Relaxed structures: I41/amd Sn(110) on Immm Nb3B4(001)

4 cells of Sn(110) on 5 of Nb3B4(001), with [001] along [100]; the film is strained by −0.1% and −1.4% in the plane and +0.6% along its normal. The learned potential PET-MAD placed the film on the substrate, for up to three pairs of terminations. DFT then relaxed up to 6 Å on each side of the interface, with the rest of the substrate held and the rest of the film rigid, and the same atoms of each slab alone.

The interface (B40Nb30Sn24), relaxed in r2SCAN+rVV10:
94
Lattice="3.1411 0 0 0 16.4911 0 0 0 38.4" pbc="T T F"
Nb 3.139 1.648 6.717
Nb 3.139 4.947 6.717
Nb 3.139 8.245 6.717
Nb 3.139 11.543 6.717
Nb 3.139 14.841 6.717
B 1.569 3.294 7.422
B 1.569 6.593 7.422
B 1.569 9.891 7.422
B 1.569 13.189 7.422
B 1.569 16.487 7.422
B 3.139 3.296 8.362
B 3.139 6.595 8.362
B 3.139 9.893 8.362
B 3.139 13.191 8.362
B 3.139 16.489 8.362
Nb 1.568 1.648 9.264
Nb 1.568 4.946 9.264
Nb 1.568 8.244 9.264
Nb 1.568 11.543 9.264
Nb 1.568 14.841 9.264
B 3.138 -0.001 10.165
B 3.138 3.297 10.165
B 3.138 6.596 10.165
B 3.138 9.894 10.165
B 3.138 13.192 10.165
B 1.569 0 11.118
B 1.569 3.299 11.118
B 1.569 6.597 11.118
B 1.569 9.895 11.118
B 1.569 13.193 11.118
Nb 0 1.649 11.85
Nb 0 4.947 11.85
Nb 0 8.245 11.85
Nb 0 11.544 11.85
Nb 0 14.842 11.85
Nb 1.571 0 13.678
Nb 1.571 3.298 13.678
Nb 1.571 6.596 13.678
Nb 1.571 9.895 13.678
Nb 1.571 13.193 13.678
B 0 1.649 14.427
B 0 4.948 14.426
B 0.001 8.244 14.428
B 0.001 11.542 14.425
B 0 14.841 14.428
B 1.571 1.648 15.384
B 1.571 4.946 15.383
B 1.571 8.245 15.385
B 1.572 11.543 15.383
B 1.571 14.84 15.383
Nb 0 3.298 16.289
Nb 0.001 6.594 16.293
Nb 0.002 9.893 16.292
Nb 0.001 13.191 16.294
Nb 0 16.486 16.298
B 1.57 1.648 17.22
B 1.571 4.939 17.212
B 1.571 8.247 17.218
B 1.574 11.546 17.214
B 1.572 14.833 17.215
B 0 1.651 18.094
B 0.001 4.939 18.104
B 0.002 8.248 18.102
B 0.003 11.541 18.094
B 0.001 14.831 18.119
Nb 1.57 3.296 18.915
Nb 1.573 6.585 18.905
Nb 1.572 9.905 18.912
Nb 1.578 13.194 18.929
Nb 1.57 16.47 18.915
Sn 3.135 1.44 20.877
Sn 3.133 8.3 20.91
Sn 0.023 11.692 20.931
Sn 0.017 4.911 21.006
Sn 1.526 14.831 21.417
Sn 2.993 2.601 23.523
Sn 3.132 6.852 23.467
Sn 0.11 11.516 23.853
Sn 1.433 14.325 24.39
Sn 1.129 0.675 25.443
Sn 0.284 9.035 25.51
Sn 2.852 4.712 25.603
Sn 1.532 2.76 27.558
Sn 3.102 6.883 27.558
Sn 1.532 11.005 27.558
Sn 3.102 15.128 27.558
Sn 2.317 0.699 29.694
Sn 0.747 4.822 29.694
Sn 2.317 8.945 29.694
Sn 0.747 13.067 29.694
Sn 3.112 2.755 31.688
Sn 1.542 6.878 31.688
Sn 3.112 11.001 31.688
Sn 1.542 15.123 31.688

The strained slab of I41/amd Sn(110) alone (Sn24), relaxed in r2SCAN+rVV10:
24
Lattice="3.1411 0 0 0 16.4911 0 0 0 24" pbc="T T F"
Sn 2.981 0.319 6.825
Sn 1.411 4.443 6.826
Sn 2.98 8.564 6.826
Sn 1.405 12.69 6.825
Sn 3.059 2.535 8.809
Sn 1.483 6.658 8.811
Sn 3.053 10.782 8.809
Sn 1.488 14.904 8.81
Sn 1.241 0.53 10.945
Sn 2.819 4.652 10.945
Sn 1.244 8.775 10.945
Sn 2.812 12.899 10.945
Sn 1.571 2.705 13.02
Sn 0 6.828 13.02
Sn 1.571 10.951 13.02
Sn 0 15.074 13.02
Sn 2.357 0.645 15.155
Sn 0.786 4.767 15.155
Sn 2.357 8.89 15.155
Sn 0.786 13.013 15.155
Sn 0.011 2.701 17.15
Sn 1.581 6.823 17.15
Sn 0.011 10.946 17.15
Sn 1.581 15.069 17.15
